Relaxed structures from a DFT study of Si on In's site at the P core of the 90° Shockley partial in InP (F-43m)

They can include metastable forms and reference structures, such as a clean host or a free molecule. Learned potentials proposed many of the starting structures, and made any amorphous part.

The defect in the dipole's cell (In287P288Si, charge +1), relaxed in r2SCAN:
576
Lattice="20.4103 -20.5032 0.021 22.9027 20.5032 -0.0398 0 0 16.707" pbc="T T T"
P 11.424 -10.694 0.03
P 21.14 -7.261 0.002
P 28.313 -7.256 0.003
In 8.952 -6.37 0.014
In 23.549 -6.397 0
In 30.712 -6.418 0.027
P 37.682 -3.907 0.014
P 8.85 -3.815 0.013
P 23.699 -3.835 -0.004
P 30.815 -3.843 0.017
In 3.955 -2.975 0.007
In 18.932 -2.987 -0.003
P 19.367 -0.452 -0.009
In 1.073 0.425 0.017
In 8.178 0.406 0.036
P 36.884 2.941 -0.011
P 22.072 2.991 -0.011
In 17.375 3.899 -0.006
In 24.486 3.868 -0.014
P 17.439 6.445 0.003
P 24.598 6.424 -0.006
P 31.883 6.363 0.042
In 34.317 7.221 0.008
In 19.83 7.28 -0.006
In 27.016 7.27 -0.001
P 12.647 9.792 -0.013
P 19.841 9.833 0
P 27.051 9.831 -0.007
In 15.04 10.623 0.033
In 22.233 10.701 -0.006
In 29.47 10.688 0.006
P 29.438 13.249 -0.017
P 22.175 13.263 -0.008
In 17.382 14.037 0.004
In 24.583 14.11 -0.019
P 24.441 16.668 -0.034
P 3.503 -0.44 0.073
In 31.859 3.79 0.112
P 15.004 13.176 0.091
In 14.545 0.591 0.194
In 33.227 -3.067 0.317
P 34.059 -0.579 1.01
In 12.053 0.593 1.461
P 12.754 -3.723 1.927
P 36.155 -0.57 1.94
In 12.674 -6.301 2.029
P 30.071 -0.497 2.001
In 25.391 0.448 1.993
In 40.777 0.467 2.03
P 11.423 3.037 2.011
In 6.756 3.897 2.029
In 13.785 3.94 2.046
In 9.065 7.282 2.028
P 17.632 -17.496 2.071
In 20.051 -16.641 2.088
P 19.911 -14.093 2.089
P 27.082 -14.059 2.065
In 15.026 -13.284 2.097
In 22.321 -13.238 2.09
P 15.035 -10.706 2.094
P 22.285 -10.683 2.087
P 29.449 -10.677 2.077
In 31.859 -9.897 2.088
In 10.218 -9.77 2.114
In 17.462 -9.832 2.094
In 24.686 -9.82 2.088
P 31.849 -7.354 2.097
P 17.517 -7.266 2.099
P 24.723 -7.264 2.086
P 10.233 -7.184 2.101
In 19.944 -6.408 2.092
In 27.122 -6.42 2.086
P 27.233 -3.86 2.076
P 5.218 -3.814 2.104
P 20.101 -3.846 2.097
In 36.542 -3.144 2.147
In 22.525 -2.968 2.08
In 29.628 -3.038 2.093
In 7.644 -2.916 2.139
In 15.282 -2.93 2.058
P 15.906 -0.443 2.116
P 22.952 -0.427 2.059
In 4.774 0.431 2.128
In 18.279 0.425 2.107
P 4.391 2.978 2.067
P 18.506 2.983 2.082
P 25.707 2.996 2.063
In 35.54 3.638 2.086
In 28.157 3.83 2.072
In 20.897 3.854 2.083
P 35.52 6.249 2.089
P 21.003 6.412 2.085
P 28.24 6.396 2.082
P 13.838 6.475 2.082
In 30.67 7.248 2.13
In 16.243 7.26 2.093
In 23.402 7.283 2.084
P 16.243 9.808 2.117
P 23.434 9.844 2.083
P 30.704 9.825 2.095
In 18.635 10.652 2.09
In 25.845 10.701 2.081
P 18.586 13.208 2.089
P 25.809 13.263 2.071
In 20.963 14.098 2.086
In 28.227 14.129 2.075
P 20.818 16.669 2.071
In 23.215 17.52 2.055
P 22.777 20.064 2.071
In 34.23 -6.543 2.227
P 7.227 -0.379 2.252
P 33.021 2.882 2.254
P 34.191 -3.996 2.43
In 32.361 0.416 2.666
P 12.318 -0.421 3.854
P 39.324 -0.359 4.038
In 28.842 0.428 4.036
Si 37.098 0.4 4.048
P 13.862 -7.19 4.15
In 11.646 -2.886 4.087
P 26.457 -0.438 4.129
In 1.124 0.442 4.145
P 36.879 2.701 4.139
P 14.922 2.972 4.119
P 7.873 3.104 4.139
In 39.293 3.777 4.12
In 10.264 3.937 4.109
P 10.253 6.48 4.119
P 24.432 16.652 4.139
P 21.232 -17.513 4.176
In 23.636 -16.656 4.18
P 16.252 -14.163 4.176
P 23.507 -14.104 4.177
In 18.681 -13.274 4.176
In 25.903 -13.249 4.171
P 11.425 -10.696 4.192
P 18.666 -10.711 4.176
P 25.854 -10.698 4.174
In 28.251 -9.872 4.17
In 13.835 -9.774 4.169
In 21.082 -9.842 4.175
P 21.137 -7.282 4.174
P 28.249 -7.33 4.176
In 30.659 -6.595 4.191
In 16.312 -6.368 4.182
In 23.542 -6.406 4.171
In 9.032 -6.24 4.192
P 30.639 -4.07 4.169
P 37.707 -3.965 4.216
P 16.433 -3.805 4.189
P 23.689 -3.848 4.166
P 9.065 -3.634 4.197
In 3.937 -2.988 4.182
In 18.901 -2.966 4.178
In 26.093 -2.985 4.161
In 39.997 -2.962 4.155
P 3.522 -0.446 4.171
P 19.365 -0.434 4.234
In 14.715 0.399 4.193
In 21.795 0.437 4.178
P 29.353 2.95 4.182
P 22.087 2.989 4.166
In 17.31 3.829 4.163
In 24.501 3.86 4.156
P 17.406 6.39 4.181
P 24.614 6.423 4.165
P 31.875 6.361 4.242
In 19.801 7.247 4.173
In 34.311 7.222 4.156
In 12.65 7.284 4.169
In 27.031 7.285 4.167
P 12.636 9.825 4.176
P 19.826 9.806 4.178
P 27.078 9.853 4.165
In 15.044 10.601 4.215
In 22.219 10.679 4.171
In 29.5 10.736 4.174
P 22.171 13.241 4.164
P 29.508 13.316 4.157
In 17.398 13.983 4.195
In 24.576 14.095 4.156
In 31.833 3.79 4.324
P 15.02 13.143 4.271
In 8.354 0.585 4.379
In 32.922 -3.133 4.491
P 32.256 -0.645 5.12
In 10.843 0.585 5.652
P 30.184 -0.627 5.956
P 36.197 -0.434 5.957
In 40.77 0.448 6.147
In 29.582 -3.122 6.241
In 36.523 -3.037 6.239
In 25.366 0.461 6.246
P 11.428 3.035 6.174
In 13.819 3.854 6.222
In 28.125 3.858 6.246
P 13.832 6.413 6.239
P 35.571 6.354 6.228
In 9.067 7.278 6.221
P 25.8 13.245 6.243
In 20.966 14.104 6.241
In 28.216 14.106 6.239
P 20.819 16.678 6.213
In 23.216 17.527 6.219
P 22.801 20.075 6.164
P 17.606 -17.513 6.262
In 20.033 -16.656 6.263
P 19.899 -14.105 6.268
P 27.082 -14.064 6.273
In 15.074 -13.235 6.262
In 22.312 -13.25 6.265
P 15.053 -10.671 6.251
P 22.275 -10.693 6.266
P 29.452 -10.676 6.261
In 31.856 -9.873 6.29
In 10.22 -9.775 6.278
In 17.479 -9.821 6.261
In 24.675 -9.83 6.259
P 17.53 -7.262 6.254
P 24.706 -7.275 6.263
P 31.853 -7.327 6.302
P 10.233 -7.188 6.276
In 19.954 -6.406 6.26
In 27.108 -6.45 6.266
In 12.673 -6.304 6.262
P 20.109 -3.851 6.255
P 27.192 -3.894 6.262
P 5.198 -3.844 6.26
P 12.742 -3.72 6.268
In 22.531 -2.976 6.258
In 7.613 -2.923 6.262
In 15.25 -2.915 6.3
P 6.985 -0.435 6.314
P 22.961 -0.438 6.263
In 4.618 0.427 6.291
In 18.122 0.43 6.308
P 4.382 2.984 6.255
P 18.483 2.977 6.256
P 25.69 3.006 6.255
In 20.888 3.84 6.25
In 35.643 3.79 6.268
In 6.759 3.889 6.256
P 20.998 6.402 6.26
P 28.231 6.417 6.263
In 16.226 7.241 6.272
In 23.4 7.269 6.252
In 30.658 7.272 6.308
P 16.239 9.793 6.302
P 23.431 9.831 6.256
P 30.7 9.842 6.27
In 18.635 10.634 6.273
In 25.842 10.685 6.252
P 18.598 13.187 6.28
In 34.244 -6.517 6.372
P 15.661 -0.378 6.416
P 33.211 2.949 6.416
P 34.207 -3.959 6.486
In 33.857 0.486 6.76
P 10.569 -0.439 8.029
In 37.378 0.425 8.134
In 29.131 0.437 8.201
In 25.893 -13.202 8.345
P 25.871 -10.653 8.348
In 13.845 -9.807 8.347
In 28.276 -9.821 8.346
P 13.896 -7.237 8.325
In 16.336 -6.399 8.348
P 37.683 -3.912 8.337
P 16.487 -3.845 8.344
In 26.104 -2.96 8.346
In 11.27 -2.907 8.259
P 19.368 -0.453 8.345
P 39.739 -0.463 8.275
P 26.65 -0.431 8.264
In 1.081 0.426 8.338
In 21.771 0.441 8.33
P 36.884 2.936 8.342
P 7.931 2.981 8.322
P 22.072 2.991 8.344
P 29.392 2.977 8.312
P 14.999 3.105 8.335
In 10.292 3.893 8.274
In 17.375 3.899 8.349
In 24.487 3.868 8.342
In 39.298 3.865 8.324
P 10.253 6.441 8.301
P 24.598 6.423 8.348
In 12.654 7.248 8.326
In 34.315 7.226 8.331
P 12.646 9.793 8.341
P 27.052 9.83 8.348
In 22.233 10.699 8.342
P 29.439 13.248 8.338
P 22.177 13.262 8.333
In 17.383 14.033 8.347
In 24.585 14.108 8.33
P 24.445 16.667 8.307
In 19.638 17.483 8.326
P 21.215 -17.522 8.353
In 23.617 -16.658 8.358
P 16.282 -14.087 8.359
P 23.508 -14.1 8.354
In 18.706 -13.233 8.36
P 11.423 -10.691 8.366
P 18.676 -10.676 8.356
In 21.092 -9.821 8.356
P 21.139 -7.262 8.356
P 28.303 -7.265 8.355
In 8.953 -6.371 8.367
In 23.548 -6.398 8.354
In 30.701 -6.433 8.378
P 30.784 -3.864 8.362
P 8.851 -3.816 8.366
P 23.698 -3.836 8.35
In 3.959 -2.976 8.353
In 18.933 -2.987 8.35
P 3.51 -0.44 8.405
In 8.18 0.406 8.387
P 17.439 6.444 8.36
P 31.885 6.357 8.388
In 19.831 7.278 8.353
In 27.017 7.269 8.354
P 19.842 9.831 8.364
In 15.038 10.628 8.387
In 29.471 10.687 8.361
P 15.001 13.183 8.447
In 14.545 0.592 8.548
In 31.862 3.783 8.468
In 33.181 -3.081 8.639
P 33.957 -0.604 9.19
In 12.052 0.594 9.814
P 36.022 -0.622 10.049
P 12.753 -3.722 10.28
In 25.393 0.448 10.348
P 17.623 -17.503 10.438
In 20.038 -16.643 10.444
P 19.914 -14.093 10.444
P 27.08 -14.061 10.418
In 22.323 -13.239 10.443
P 15.038 -10.686 10.445
P 22.287 -10.683 10.44
P 29.447 -10.679 10.43
In 31.857 -9.899 10.443
In 17.467 -9.821 10.447
In 24.687 -9.82 10.441
P 31.843 -7.357 10.449
P 24.723 -7.265 10.44
In 19.947 -6.403 10.446
In 27.122 -6.422 10.44
In 12.674 -6.301 10.38
P 27.232 -3.862 10.431
In 36.511 -3.137 10.448
In 22.528 -2.966 10.435
In 15.282 -2.93 10.41
P 30.067 -0.501 10.365
P 22.954 -0.426 10.413
In 40.847 0.457 10.388
P 4.389 2.976 10.421
P 11.423 3.038 10.365
P 18.506 2.982 10.436
P 25.711 2.996 10.417
In 35.54 3.722 10.437
In 28.162 3.829 10.427
In 6.754 3.895 10.383
In 13.785 3.941 10.4
In 20.898 3.854 10.438
P 35.513 6.313 10.419
P 21.004 6.412 10.443
P 28.245 6.395 10.435
P 13.838 6.477 10.435
In 9.063 7.281 10.382
In 16.242 7.265 10.448
In 23.402 7.284 10.438
P 23.434 9.845 10.435
P 30.707 9.82 10.448
In 18.63 10.667 10.447
In 25.845 10.701 10.435
P 18.578 13.224 10.446
P 25.808 13.264 10.423
In 20.968 14.083 10.43
In 28.226 14.129 10.428
P 20.836 16.641 10.411
In 23.224 17.512 10.4
P 22.832 20.058 10.393
In 15.032 -13.261 10.45
In 10.22 -9.774 10.462
P 17.52 -7.257 10.452
P 10.234 -7.186 10.452
P 5.215 -3.814 10.455
P 20.104 -3.843 10.451
In 29.628 -3.043 10.451
In 7.643 -2.917 10.492
P 15.905 -0.442 10.47
In 4.77 0.429 10.475
In 18.279 0.425 10.46
In 30.678 7.24 10.485
P 16.241 9.814 10.471
In 34.219 -6.528 10.58
P 7.225 -0.379 10.602
P 33.038 2.885 10.601
P 34.161 -3.982 10.766
In 32.372 0.415 10.983
P 12.314 -0.421 12.208
In 11.644 -2.887 12.44
P 39.566 -0.44 12.402
In 28.843 0.429 12.396
In 37.096 0.425 12.355
P 21.226 -17.517 12.53
In 23.63 -16.659 12.534
P 16.278 -14.102 12.53
P 23.507 -14.106 12.531
In 25.903 -13.25 12.525
In 18.701 -13.242 12.53
P 11.424 -10.684 12.546
P 18.68 -10.685 12.529
P 25.855 -10.698 12.528
In 28.251 -9.871 12.523
In 13.836 -9.765 12.524
In 21.095 -9.828 12.529
P 21.144 -7.27 12.528
P 28.25 -7.328 12.53
P 13.862 -7.183 12.503
In 30.661 -6.591 12.545
In 16.313 -6.364 12.535
In 23.549 -6.401 12.526
In 9.033 -6.244 12.546
P 30.648 -4.065 12.527
P 16.434 -3.802 12.543
P 23.695 -3.844 12.522
In 3.936 -2.99 12.535
In 18.902 -2.964 12.532
In 26.1 -2.984 12.519
P 3.532 -0.447 12.524
P 26.459 -0.437 12.485
In 1.133 0.437 12.498
In 14.713 0.399 12.547
In 21.795 0.438 12.531
P 29.359 2.95 12.537
P 14.921 2.972 12.472
P 22.089 2.989 12.519
P 36.85 2.966 12.5
P 7.872 3.104 12.493
In 17.309 3.83 12.516
In 39.288 3.846 12.479
In 10.264 3.938 12.463
In 24.503 3.862 12.509
P 17.405 6.391 12.534
P 24.616 6.425 12.519
P 10.254 6.481 12.473
In 34.31 7.236 12.516
In 12.651 7.288 12.523
In 19.798 7.254 12.527
In 27.034 7.286 12.52
P 12.638 9.83 12.53
P 19.822 9.813 12.532
P 27.079 9.855 12.518
In 22.219 10.677 12.525
In 29.503 10.735 12.527
P 22.17 13.236 12.517
P 29.507 13.316 12.511
In 17.389 14.047 12.543
In 24.573 14.094 12.51
P 24.432 16.65 12.493
In 19.638 17.524 12.485
P 37.7 -3.896 12.553
P 9.063 -3.636 12.551
P 19.366 -0.433 12.588
P 31.882 6.347 12.597
In 15.044 10.619 12.566
P 15.021 13.164 12.621
In 8.345 0.584 12.734
In 31.847 3.769 12.687
In 32.928 -3.112 12.855
P 32.281 -0.621 13.502
In 10.839 0.584 14.006
P 30.195 -0.623 14.306
P 36.148 -0.493 14.533
In 40.828 0.442 14.483
P 11.427 3.034 14.527
P 22.847 20.074 14.542
P 17.6 -17.513 14.607
In 20.022 -16.655 14.616
P 19.905 -14.101 14.62
P 27.08 -14.066 14.627
In 15.074 -13.216 14.616
In 22.316 -13.248 14.62
P 15.055 -10.654 14.608
P 22.28 -10.69 14.62
P 29.449 -10.678 14.615
In 31.852 -9.876 14.644
In 10.223 -9.779 14.64
In 17.482 -9.811 14.615
In 24.679 -9.827 14.613
P 17.532 -7.254 14.609
P 24.712 -7.272 14.618
P 10.234 -7.191 14.633
In 19.957 -6.402 14.614
In 27.114 -6.446 14.621
In 12.673 -6.304 14.618
P 27.204 -3.891 14.62
P 5.194 -3.842 14.618
P 20.11 -3.847 14.608
P 12.742 -3.72 14.622
In 29.597 -3.116 14.602
In 22.532 -2.974 14.611
In 36.509 -3.045 14.629
In 7.609 -2.923 14.618
P 22.961 -0.436 14.616
In 25.365 0.463 14.601
P 4.379 2.981 14.609
P 18.483 2.977 14.608
P 25.691 3.008 14.608
In 20.888 3.841 14.602
In 35.633 3.846 14.625
In 6.755 3.886 14.61
In 13.818 3.854 14.575
In 28.128 3.86 14.599
P 13.832 6.413 14.592
P 20.999 6.403 14.61
P 28.234 6.419 14.616
P 35.561 6.401 14.607
In 16.226 7.245 14.623
In 9.065 7.276 14.574
In 23.4 7.272 14.606
P 23.43 9.834 14.612
P 30.702 9.84 14.623
In 18.627 10.654 14.622
In 25.842 10.687 14.606
P 18.584 13.211 14.626
P 25.797 13.247 14.598
In 20.968 14.091 14.602
In 28.214 14.107 14.593
P 20.831 16.651 14.576
In 23.22 17.524 14.578
P 31.845 -7.332 14.657
In 34.234 -6.524 14.728
In 15.249 -2.914 14.654
P 6.979 -0.435 14.673
In 4.608 0.423 14.656
In 18.122 0.431 14.661
In 30.664 7.269 14.66
P 16.237 9.798 14.65
P 15.66 -0.378 14.769
P 33.22 2.939 14.795
P 34.194 -3.973 14.851
In 33.875 0.476 15.223
P 10.567 -0.439 16.384
In 29.134 0.44 16.545
In 11.27 -2.907 16.613
P 39.758 -0.461 16.612
P 26.651 -0.429 16.616
In 37.396 0.428 16.564
In 10.292 3.892 16.627
P 21.216 -17.522 16.706
In 23.617 -16.658 16.712
P 16.282 -14.084 16.709
P 23.509 -14.099 16.71
In 18.706 -13.232 16.709
In 25.895 -13.199 16.699
P 18.677 -10.675 16.709
P 25.875 -10.649 16.703
In 13.844 -9.808 16.707
In 21.093 -9.82 16.708
In 28.28 -9.814 16.7
P 13.895 -7.238 16.682
In 16.336 -6.399 16.704
P 16.486 -3.845 16.699
In 26.105 -2.957 16.697
In 21.77 0.442 16.683
P 7.931 2.981 16.675
P 29.391 2.981 16.667
P 14.999 3.105 16.687
In 39.297 3.869 16.664
P 10.253 6.44 16.654
In 12.654 7.247 16.68
In 19.638 17.488 16.669
